Relaxed structures from a DFT study of interstitial B at the metastable form of the coincidence interface of tetragonal MoSi2(110) with O-terminated α-quartz SiO2(0001)

They can include metastable forms and reference structures, such as a clean host or a free molecule. Learned potentials proposed many of the starting structures, and made any amorphous part.

A slab (BMo47O84Si129, net moment 3.6 μB), relaxed in r2SCAN with the first 48 atoms held:
261
Lattice="13.5521 0 0 6.7438 11.755 0 0 0 35.91" pbc="T T F"
Si 11.629 4.915 14.984
Si 16.412 6.561 15.229
Si 6.897 3.696 15.343
Si 12.889 10.057 15.307
Si 10.749 0.169 15.443
Si 2.037 1.526 15.464
O 11.441 3.391 15.498
Si 7.869 8.209 15.552
O 16.243 5.187 16.089
O 13.506 8.804 16.125
O 2.252 0.127 16.235
O 16.265 7.817 16.206
O 7.321 2.45 16.288
O 6.627 4.956 16.338
O 11.479 5.898 16.261
O 17.121 10.687 16.451
O 12.354 11.065 16.483
O 11.217 1.247 16.599
O 8.364 7.029 16.608
O 7.086 9.258 16.568
O 1.825 2.641 16.655
Si 11.406 2.902 17.094
Si 16.162 5.183 17.779
Si 13.852 8.949 17.808
Si 11.579 5.293 17.901
Si 15.999 10.393 17.863
Si 7.041 2.45 17.971
Si 7.023 5.032 18.02
Si 9.335 6.453 18.048
Si 6.999 10.368 17.986
Si 11.564 10.442 18.001
Si 2.583 2.683 18.193
Mo 13.804 3.891 18.23
Mo 16.165 7.792 18.203
Mo 9.335 11.605 18.162
Mo 18.325 11.553 18.248
Mo 4.813 3.811 18.348
Mo 9.316 3.824 18.268
Si 13.864 6.447 18.31
Mo 7.016 7.773 18.266
Mo 11.55 7.816 18.341
Mo 13.792 11.643 18.301
Si 9.194 1.23 18.445
Si 4.851 1.255 18.372
Si 4.839 6.353 18.38
Si 9.421 9.106 18.389
Si 18.327 9.046 18.489
Si 13.203 1.589 18.633
O 3.881 2.501 6.499
O 10.236 9.239 6.722
O 4.846 1.266 6.786
O 8.739 5.079 6.782
O 5.329 7.554 6.795
O 12.909 1.066 6.859
O 15.031 11.204 6.994
O 15.059 5.229 7.105
O 7.735 10.997 7.832
Si 4.482 2.303 7.989
O 8.233 6.039 7.978
O 17.543 9.391 7.97
Si 13.52 0.512 8.24
Si 9.96 9.832 8.201
O 15.644 4.261 8.254
Si 9.053 4.677 8.316
Si 5.044 8.122 8.28
O 9.097 11.272 8.271
O 16.186 9.05 8.383
Si 15.354 10.523 8.403
O 5.634 3.257 8.569
Si 14.59 5.441 8.642
O 10.538 4.719 8.891
O 6.377 8.696 8.984
O 9.105 8.715 9.005
O 11.325 10.264 8.961
O 12.277 0.007 9.148
O 14.402 1.548 9.117
O 8.248 3.498 9.057
O 13.102 5.117 9.102
O 3.601 1.773 9.21
O 14.003 10.099 9.203
O 4.312 7.109 9.308
O 16.296 11.526 9.265
O 15.155 6.666 9.515
Si 6.76 3.431 9.706
Si 7.731 8.614 9.849
Si 11.732 4.973 9.938
Si 2.19 1.687 9.991
Si 12.584 10.152 9.962
Si 17.696 11.651 10.051
Si 16.591 6.888 10.26
O 6.505 4.807 10.511
O 7.721 7.203 10.639
O 6.718 2.17 10.706
O 2.067 3.1 10.77
O 11.419 6.328 10.763
O 12.42 8.804 10.84
O 10.793 1.25 10.924
O 11.862 3.714 10.943
O 7.772 9.834 10.923
O 17.889 10.366 11.034
O 12.562 11.431 10.964
O 2.282 0.479 11.074
O 3.319 5.498 11.051
O 16.436 8.124 11.303
Si 7.166 5.938 11.452
Si 6.375 0.978 11.726
Si 11.921 7.545 11.7
Si 11.227 2.506 11.811
Si 2.563 4.262 11.754
Si 8.367 10.994 11.862
Si 17.18 9.345 12.06
O 8.472 5.299 12.174
O 14.734 4.814 12.391
O 7.763 0.605 12.496
O 6.014 6.39 12.493
O 9.907 3.072 12.574
O 13.176 7.021 12.579
O 10.684 8.015 12.655
O 7.104 11.533 12.725
O 5.236 1.49 12.77
O 3.619 3.657 12.812
O 9.53 10.408 12.838
O 12.353 1.989 12.863
O 16.08 10.187 12.914
O 18.323 8.711 13.034
Si 9.235 4.38 13.247
Si 14.056 5.913 13.349
Si 5.429 7.358 13.64
Si 15.216 11.386 13.561
Si 13.136 0.826 13.657
Si 4.445 2.579 13.665
Si 10.252 9.216 13.65
O 10.439 5.234 13.931
O 15.244 6.667 14.124
O 13.087 5.095 14.349
O 8.138 3.957 14.356
O 11.607 9.698 14.395
O 9.471 0.507 14.526
O 4.319 6.571 14.508
O 14.037 10.762 14.459
O 18.806 11.709 14.536
O 14.227 1.551 14.611
O 3.371 1.828 14.618
O 5.53 3.379 14.559
O 6.721 7.722 14.56
O 9.173 8.721 14.779
Mo 1.442 1.856 20.426
Si 8.219 3.176 20.43
Si 10.453 4.476 20.375
Si 14.953 4.502 20.424
Si 14.994 7.119 20.446
Si 12.705 8.431 20.441
Si 8.196 11.012 20.421
Si 12.712 10.992 20.43
Si 17.192 11.009 20.417
Si 3.674 0.536 20.474
Si 8.175 0.524 20.534
Mo 10.479 1.847 20.517
Mo 5.932 1.859 20.543
Si 3.689 3.2 20.489
Si 12.692 3.278 20.453
Si 5.945 4.451 20.453
Mo 3.678 5.803 20.535
Mo 8.199 5.801 20.468
Mo 12.716 5.816 20.494
Si 5.954 7.089 20.498
Si 10.467 7.107 20.466
Si 8.159 8.387 20.459
Si 17.175 8.395 20.545
Mo 5.943 9.704 20.541
Mo 14.968 9.704 20.542
Si 12.715 0.452 20.601
Mo 10.431 9.722 20.556
Si 4.824 1.213 22.721
Si 9.363 1.223 22.709
Si 13.867 1.235 22.749
Si 2.541 2.523 22.724
Si 7.073 2.517 22.746
Mo 4.807 3.822 22.747
Mo 9.34 3.824 22.734
Mo 13.845 3.823 22.73
Si 7.081 5.139 22.706
Si 11.588 5.149 22.732
Si 16.094 5.142 22.75
Si 4.788 6.431 22.723
Si 9.31 6.431 22.69
Si 13.82 6.452 22.72
Si 9.322 9.059 22.734
Si 13.843 9.063 22.731
Si 18.361 9.058 22.74
Si 16.078 10.35 22.741
Si 11.588 2.526 22.768
Mo 7.059 7.743 22.757
Mo 16.093 7.742 22.77
Mo 11.576 7.755 22.751
Si 7.062 10.348 22.766
Si 11.577 10.358 22.771
Mo 9.295 11.684 22.761
Mo 13.826 11.67 22.783
Mo 18.345 11.668 22.772
Si 3.683 0.541 25.005
Si 12.71 0.547 25.031
Si 8.222 0.563 25.008
Mo 1.437 1.881 25.003
Mo 5.941 1.872 25.006
Si 3.685 3.185 25.032
Si 8.23 3.196 24.959
Si 5.905 4.452 24.957
Si 10.453 4.49 25.026
Si 14.961 4.498 25.019
Mo 3.669 5.787 24.989
Mo 8.188 5.784 24.974
Mo 12.695 5.808 24.992
Si 5.931 7.096 24.997
Si 10.443 7.105 24.952
Si 14.967 7.133 25.017
Si 8.179 8.379 25.017
Si 17.229 8.41 24.987
Mo 5.932 9.7 24.988
Mo 10.429 9.701 25.003
Mo 14.969 9.717 25.011
Si 8.185 11.007 25.036
Si 17.222 11.006 25.047
Mo 10.486 1.875 25.05
Si 12.701 3.203 25.082
Si 12.723 8.427 25.074
Si 12.711 10.994 25.065
Si 13.799 1.412 27.15
Si 7.24 2.376 27.09
Si 6.871 5.235 27.068
Si 2.628 2.347 27.238
Mo 4.833 3.799 27.236
Mo 9.316 3.82 27.191
Mo 13.873 3.918 27.219
Mo 7.068 7.658 27.177
Mo 11.56 7.762 27.215
Mo 16.117 7.801 27.185
Si 7.053 10.149 27.231
Mo 9.231 11.615 27.226
Mo 13.82 11.681 27.225
Mo 18.387 11.656 27.241
Si 4.825 1.183 27.298
Si 11.617 5.155 27.324
Si 16.148 5.305 27.266
Si 9.332 6.405 27.256
Si 4.757 6.482 27.286
Si 13.887 6.469 27.28
Si 9.326 8.998 27.293
Si 18.391 9.01 27.255
Si 11.479 10.359 27.331
Si 16.061 10.384 27.274
Si 9.405 1.165 27.444
Mo 11.533 2.556 27.525
Mo 13.79 9.109 27.656
B 7.047 3.82 28.456
Si 7.103 11.738 28.934
Si 2.49 3.793 28.977
Si 8.041 5.538 29.142
Si 6.064 2.12 29.206
Si 12.741 7.227 29.341
Si 14.974 7.752 29.411

A slab (BMo47O84Si129, net moment 3.6 μB), relaxed in r2SCAN with the first 48 atoms held:
261
Lattice="13.5521 0 0 6.7438 11.755 0 0 0 35.91" pbc="T T F"
Si 11.629 4.915 14.984
Si 16.412 6.561 15.229
Si 6.897 3.696 15.343
Si 12.889 10.057 15.307
Si 10.749 0.169 15.443
Si 2.037 1.526 15.464
O 11.441 3.391 15.498
Si 7.869 8.209 15.552
O 16.243 5.187 16.089
O 13.506 8.804 16.125
O 2.252 0.127 16.235
O 16.265 7.817 16.206
O 7.321 2.45 16.288
O 6.627 4.956 16.338
O 11.479 5.898 16.261
O 17.121 10.687 16.451
O 12.354 11.065 16.483
O 11.217 1.247 16.599
O 8.364 7.029 16.608
O 7.086 9.258 16.568
O 1.825 2.641 16.655
Si 11.406 2.902 17.094
Si 16.162 5.183 17.779
Si 13.852 8.949 17.808
Si 11.579 5.293 17.901
Si 15.999 10.393 17.863
Si 7.041 2.45 17.971
Si 7.023 5.032 18.02
Si 9.335 6.453 18.048
Si 6.999 10.368 17.986
Si 11.564 10.442 18.001
Si 2.583 2.683 18.193
Mo 13.804 3.891 18.23
Mo 16.165 7.792 18.203
Mo 9.335 11.605 18.162
Mo 18.325 11.553 18.248
Mo 4.813 3.811 18.348
Mo 9.316 3.824 18.268
Si 13.864 6.447 18.31
Mo 7.016 7.773 18.266
Mo 11.55 7.816 18.341
Mo 13.792 11.643 18.301
Si 9.194 1.23 18.445
Si 4.851 1.255 18.372
Si 4.839 6.353 18.38
Si 9.421 9.106 18.389
Si 18.327 9.046 18.489
Si 13.203 1.589 18.633
O 3.881 2.498 6.499
O 10.236 9.24 6.721
O 4.845 1.264 6.788
O 8.742 5.08 6.782
O 5.331 7.554 6.795
O 12.908 1.068 6.859
O 15.032 11.205 6.994
O 15.057 5.229 7.104
O 7.735 10.997 7.831
Si 4.482 2.302 7.989
O 8.236 6.04 7.978
O 17.542 9.391 7.969
Si 13.52 0.512 8.24
Si 9.96 9.833 8.201
O 15.642 4.261 8.252
Si 9.053 4.677 8.316
Si 5.044 8.122 8.279
O 9.097 11.273 8.27
O 16.186 9.05 8.383
Si 15.354 10.523 8.404
O 5.632 3.257 8.569
Si 14.589 5.442 8.642
O 10.537 4.716 8.893
O 6.376 8.697 8.984
O 9.104 8.716 9.005
O 11.324 10.265 8.962
O 12.277 0.007 9.147
O 14.402 1.548 9.117
O 8.247 3.498 9.055
O 13.101 5.117 9.102
O 3.6 1.773 9.211
O 14.002 10.1 9.203
O 4.311 7.108 9.307
O 16.296 11.525 9.266
O 15.155 6.666 9.515
Si 6.76 3.43 9.705
Si 7.731 8.614 9.849
Si 11.733 4.973 9.94
Si 2.19 1.686 9.992
Si 12.584 10.152 9.962
Si 17.696 11.652 10.051
Si 16.591 6.888 10.26
O 6.504 4.806 10.512
O 7.722 7.202 10.637
O 6.718 2.169 10.705
O 2.065 3.098 10.772
O 11.419 6.329 10.763
O 12.419 8.804 10.839
O 10.795 1.252 10.922
O 11.863 3.715 10.946
O 7.771 9.831 10.925
O 3.319 5.497 11.05
O 17.889 10.368 11.035
O 12.562 11.431 10.964
O 2.282 0.477 11.073
O 16.438 8.123 11.303
Si 7.166 5.937 11.452
Si 6.375 0.978 11.726
Si 11.921 7.545 11.7
Si 11.227 2.506 11.812
Si 2.563 4.262 11.754
Si 8.366 10.993 11.862
Si 17.18 9.345 12.06
O 8.472 5.299 12.175
O 14.733 4.816 12.391
O 7.762 0.606 12.496
O 6.014 6.392 12.492
O 9.907 3.072 12.574
O 13.175 7.021 12.58
O 10.683 8.016 12.655
O 7.104 11.533 12.725
O 5.236 1.49 12.769
O 3.618 3.658 12.813
O 9.53 10.408 12.84
O 12.352 1.988 12.864
O 16.079 10.186 12.913
O 18.322 8.712 13.035
Si 9.235 4.38 13.247
Si 14.056 5.914 13.349
Si 5.428 7.359 13.639
Si 15.215 11.386 13.56
Si 13.136 0.825 13.658
Si 4.445 2.579 13.665
Si 10.252 9.216 13.651
O 10.439 5.234 13.931
O 15.244 6.667 14.124
O 13.087 5.095 14.349
O 8.138 3.957 14.356
O 11.607 9.698 14.395
O 9.472 0.506 14.526
O 4.319 6.571 14.508
O 14.037 10.762 14.459
O 18.806 11.709 14.536
O 14.227 1.551 14.611
O 3.371 1.829 14.618
O 5.53 3.379 14.559
O 6.722 7.721 14.56
O 9.173 8.721 14.78
Mo 1.441 1.857 20.43
Si 8.219 3.175 20.432
Si 10.45 4.473 20.378
Si 14.951 4.5 20.419
Si 10.458 7.104 20.448
Si 14.999 7.116 20.438
Si 12.707 8.434 20.428
Si 8.191 11.012 20.417
Si 12.715 10.996 20.427
Si 17.192 11.01 20.419
Si 3.672 0.538 20.472
Si 8.175 0.526 20.538
Mo 10.476 1.846 20.525
Mo 5.933 1.859 20.549
Si 3.693 3.199 20.493
Si 12.69 3.277 20.453
Si 5.946 4.45 20.458
Mo 3.681 5.805 20.542
Mo 8.197 5.798 20.474
Mo 12.716 5.816 20.492
Si 5.956 7.088 20.501
Si 8.154 8.384 20.458
Si 17.181 8.395 20.535
Mo 5.941 9.703 20.546
Mo 14.973 9.704 20.546
Si 12.71 0.452 20.603
Mo 10.429 9.721 20.554
Si 4.829 1.224 22.724
Si 9.36 1.224 22.723
Si 13.861 1.234 22.75
Si 2.54 2.518 22.727
Mo 9.343 3.826 22.747
Mo 13.846 3.824 22.735
Si 7.086 5.136 22.72
Si 16.11 5.118 22.739
Si 11.594 5.153 22.74
Si 4.801 6.425 22.733
Si 9.304 6.427 22.689
Si 13.816 6.446 22.69
Mo 11.574 7.758 22.727
Si 9.309 9.061 22.723
Si 13.855 9.073 22.704
Si 18.363 9.053 22.746
Si 11.569 10.381 22.746
Si 7.077 2.517 22.755
Si 11.585 2.523 22.774
Mo 4.812 3.824 22.767
Mo 7.056 7.741 22.772
Mo 16.098 7.74 22.771
Si 7.053 10.345 22.771
Si 16.076 10.35 22.756
Mo 9.288 11.684 22.759
Mo 13.829 11.669 22.794
Mo 18.338 11.662 22.783
Si 15.093 6.983 24.87
Si 10.442 7.108 24.926
Si 12.587 8.532 24.862
Si 3.663 0.546 24.983
Si 12.696 0.543 25.035
Mo 1.425 1.872 25
Mo 5.941 1.877 25.021
Si 8.234 3.194 24.995
Si 5.935 4.451 25.01
Si 10.471 4.495 25.015
Si 14.96 4.463 25.029
Mo 3.688 5.763 25.012
Mo 8.214 5.793 25.002
Mo 12.737 5.83 24.993
Si 5.949 7.074 25.043
Si 8.177 8.376 25.033
Si 17.238 8.404 25.013
Mo 5.916 9.685 25.006
Mo 10.418 9.715 24.982
Mo 14.926 9.686 25.041
Si 8.16 11.005 25.033
Si 8.212 0.569 25.053
Mo 10.48 1.881 25.06
Si 3.692 3.169 25.056
Si 12.698 3.211 25.093
Si 12.71 11.043 25.078
Si 17.204 11.006 25.06
B 13.881 7.793 26.211
Mo 11.677 7.788 27.134
Si 4.746 1.099 27.214
Si 13.785 1.38 27.156
Si 7.126 2.572 27.196
Mo 9.38 3.876 27.201
Mo 13.881 3.899 27.226
Si 7.022 5.054 27.214
Si 9.466 6.481 27.23
Mo 7.087 7.631 27.236
Mo 16.065 7.801 27.194
Mo 9.229 11.591 27.204
Mo 18.355 11.66 27.235
Si 2.56 2.33 27.269
Mo 4.805 3.748 27.296
Si 11.661 5.163 27.31
Si 16.16 5.299 27.289
Si 4.776 6.433 27.302
Si 9.383 9.014 27.282
Si 18.373 8.998 27.307
Si 7.038 10.117 27.251
Si 11.501 10.343 27.314
Si 16.043 10.42 27.308
Mo 13.791 11.752 27.275
Si 9.378 1.236 27.433
Mo 11.549 2.561 27.548
Si 13.871 6.364 27.777
Mo 13.828 9.176 27.901
Si 7.094 11.703 28.941
Si 2.509 3.791 29.007
Si 5.893 1.925 29.071
Si 8.173 5.865 29.052
Si 15.003 7.672 29.546
Si 12.668 7.412 29.58

A slab (BMo47O84Si129, net moment 3.6 μB), relaxed in r2SCAN with the first 48 atoms held:
261
Lattice="13.5521 0 0 6.7438 11.755 0 0 0 35.91" pbc="T T F"
Si 11.629 4.915 14.984
Si 16.412 6.561 15.229
Si 6.897 3.696 15.343
Si 12.889 10.057 15.307
Si 10.749 0.169 15.443
Si 2.037 1.526 15.464
O 11.441 3.391 15.498
Si 7.869 8.209 15.552
O 16.243 5.187 16.089
O 13.506 8.804 16.125
O 2.252 0.127 16.235
O 16.265 7.817 16.206
O 7.321 2.45 16.288
O 6.627 4.956 16.338
O 11.479 5.898 16.261
O 17.121 10.687 16.451
O 12.354 11.065 16.483
O 11.217 1.247 16.599
O 8.364 7.029 16.608
O 7.086 9.258 16.568
O 1.825 2.641 16.655
Si 11.406 2.902 17.094
Si 16.162 5.183 17.779
Si 13.852 8.949 17.808
Si 11.579 5.293 17.901
Si 15.999 10.393 17.863
Si 7.041 2.45 17.971
Si 7.023 5.032 18.02
Si 9.335 6.453 18.048
Si 6.999 10.368 17.986
Si 11.564 10.442 18.001
Si 2.583 2.683 18.193
Mo 13.804 3.891 18.23
Mo 16.165 7.792 18.203
Mo 9.335 11.605 18.162
Mo 18.325 11.553 18.248
Mo 4.813 3.811 18.348
Mo 9.316 3.824 18.268
Si 13.864 6.447 18.31
Mo 7.016 7.773 18.266
Mo 11.55 7.816 18.341
Mo 13.792 11.643 18.301
Si 9.194 1.23 18.445
Si 4.851 1.255 18.372
Si 4.839 6.353 18.38
Si 9.421 9.106 18.389
Si 18.327 9.046 18.489
Si 13.203 1.589 18.633
O 3.882 2.498 6.499
O 10.236 9.24 6.721
O 4.847 1.263 6.788
O 8.738 5.083 6.784
O 5.33 7.553 6.796
O 12.908 1.066 6.859
O 15.032 11.204 6.994
O 15.057 5.23 7.103
O 7.736 10.998 7.831
Si 4.483 2.301 7.989
O 8.232 6.04 7.983
O 17.543 9.39 7.969
Si 13.52 0.512 8.24
Si 9.96 9.833 8.201
O 15.643 4.262 8.251
Si 9.053 4.678 8.318
Si 5.044 8.122 8.28
O 9.098 11.273 8.271
O 16.186 9.049 8.383
Si 15.354 10.522 8.403
O 5.634 3.257 8.569
Si 14.59 5.441 8.641
O 10.538 4.719 8.891
O 6.377 8.697 8.983
O 9.105 8.716 9.006
O 11.325 10.264 8.961
O 12.278 0.007 9.148
O 14.402 1.548 9.117
O 8.248 3.498 9.057
O 13.102 5.116 9.102
O 3.601 1.774 9.211
O 14.003 10.099 9.203
O 4.312 7.108 9.308
O 16.297 11.525 9.265
O 15.156 6.666 9.515
Si 6.76 3.431 9.706
Si 7.731 8.614 9.849
Si 11.733 4.973 9.939
Si 2.19 1.687 9.991
Si 12.584 10.152 9.962
Si 17.696 11.651 10.051
Si 16.591 6.887 10.26
O 6.504 4.808 10.511
O 7.721 7.204 10.639
O 6.718 2.17 10.706
O 2.065 3.1 10.771
O 11.42 6.328 10.763
O 12.42 8.805 10.84
O 10.794 1.25 10.924
O 11.861 3.714 10.943
O 7.771 9.834 10.923
O 17.889 10.366 11.034
O 12.562 11.431 10.963
O 2.282 0.479 11.075
O 3.319 5.498 11.051
O 16.436 8.123 11.303
Si 7.166 5.937 11.452
Si 6.375 0.978 11.726
Si 11.921 7.545 11.7
Si 11.227 2.506 11.811
Si 2.563 4.262 11.754
Si 8.367 10.994 11.862
Si 17.18 9.345 12.06
O 8.472 5.298 12.174
O 14.733 4.815 12.391
O 7.762 0.605 12.496
O 6.014 6.39 12.493
O 9.907 3.071 12.574
O 13.176 7.022 12.58
O 10.684 8.015 12.655
O 7.104 11.532 12.725
O 5.236 1.49 12.77
O 3.618 3.657 12.812
O 9.53 10.408 12.838
O 12.353 1.988 12.863
O 16.08 10.187 12.913
O 18.322 8.711 13.034
Si 9.235 4.379 13.247
Si 14.056 5.914 13.349
Si 5.429 7.358 13.64
Si 15.216 11.386 13.56
Si 13.136 0.826 13.657
Si 4.445 2.579 13.665
Si 10.252 9.216 13.65
O 10.439 5.234 13.93
O 15.244 6.667 14.124
O 13.087 5.095 14.349
O 8.138 3.957 14.356
O 11.607 9.698 14.395
O 9.471 0.506 14.526
O 4.319 6.571 14.508
O 14.037 10.762 14.459
O 18.806 11.709 14.536
O 14.227 1.551 14.611
O 3.371 1.828 14.618
O 5.531 3.379 14.558
O 6.721 7.722 14.56
O 9.173 8.721 14.779
Mo 1.441 1.855 20.421
Si 8.22 3.176 20.433
Si 10.45 4.475 20.38
Si 14.952 4.502 20.419
Si 14.995 7.12 20.446
Si 12.707 8.431 20.439
Si 8.193 11.01 20.416
Si 12.714 10.993 20.431
Si 17.19 11.008 20.419
Si 3.674 0.536 20.471
Si 8.176 0.525 20.537
Mo 10.476 1.845 20.521
Mo 5.934 1.859 20.543
Si 3.692 3.201 20.486
Si 12.688 3.279 20.451
Si 5.949 4.453 20.45
Mo 3.679 5.805 20.535
Mo 8.2 5.8 20.471
Mo 12.716 5.816 20.494
Si 5.955 7.09 20.501
Si 10.466 7.106 20.466
Si 8.159 8.385 20.461
Si 17.176 8.395 20.548
Mo 5.941 9.704 20.544
Mo 14.969 9.704 20.544
Si 12.707 0.449 20.597
Mo 10.431 9.721 20.554
Si 4.828 1.216 22.719
Si 9.357 1.224 22.72
Si 13.855 1.229 22.728
Si 2.536 2.521 22.704
Mo 4.814 3.826 22.74
Mo 9.339 3.822 22.748
Mo 13.843 3.821 22.725
Si 7.084 5.14 22.71
Si 11.589 5.148 22.735
Si 16.097 5.144 22.739
Si 4.794 6.435 22.73
Si 9.307 6.427 22.698
Si 13.825 6.451 22.72
Mo 11.581 7.754 22.747
Si 9.321 9.057 22.729
Si 13.847 9.065 22.731
Si 18.362 9.056 22.749
Si 16.076 10.35 22.748
Mo 9.29 11.682 22.75
Si 7.078 2.521 22.75
Si 11.58 2.526 22.769
Mo 7.059 7.744 22.763
Mo 16.094 7.743 22.775
Si 7.058 10.345 22.771
Si 11.579 10.359 22.762
Mo 13.826 11.672 22.787
Mo 18.34 11.667 22.778
Si 10.457 7.111 24.931
Si 3.663 0.538 24.964
Si 12.699 0.544 25.034
Si 8.204 0.578 25.038
Mo 1.413 1.866 24.966
Mo 5.93 1.875 25.007
Si 3.694 3.199 24.968
Si 8.211 3.192 25.009
Si 5.92 4.471 24.977
Si 10.454 4.494 25.036
Si 14.96 4.503 24.998
Mo 3.678 5.783 24.977
Mo 8.193 5.789 24.992
Mo 12.71 5.806 24.996
Si 5.947 7.084 25.027
Si 14.977 7.131 25.033
Si 8.184 8.375 25.023
Si 17.233 8.41 25
Mo 5.934 9.695 25.005
Mo 10.431 9.707 24.986
Mo 14.968 9.716 25.02
Si 8.175 11.003 25.04
Mo 10.472 1.883 25.067
Si 12.707 3.201 25.075
Si 12.736 8.423 25.055
Si 12.716 10.995 25.059
Si 17.213 11.01 25.056
Si 4.794 1.032 27.146
Si 2.503 2.464 27.054
Si 13.776 1.376 27.185
Si 7.05 2.551 27.246
Mo 4.756 3.788 27.202
Mo 9.332 3.871 27.212
Mo 13.9 3.877 27.213
Si 6.998 5.05 27.212
Si 4.792 6.411 27.249
Si 9.416 6.458 27.189
Mo 7.092 7.634 27.235
Mo 11.59 7.773 27.19
Mo 16.14 7.779 27.201
Mo 9.255 11.642 27.221
Mo 18.353 11.677 27.243
Si 16.166 5.255 27.269
Si 13.919 6.44 27.307
Si 9.354 9.042 27.27
Si 18.394 8.996 27.276
Si 7.066 10.131 27.263
Si 11.493 10.32 27.321
Si 16.057 10.397 27.277
Mo 13.782 11.701 27.252
Si 9.335 1.236 27.446
Si 11.645 5.167 27.358
Mo 11.519 2.559 27.507
Mo 13.814 9.097 27.663
B 3.81 2.125 28.559
Si 8.142 5.898 29.044
Si 7.05 11.69 28.974
Si 2.497 3.663 29.073
Si 5.742 1.92 29.204
Si 12.736 7.215 29.346
Si 14.977 7.706 29.414
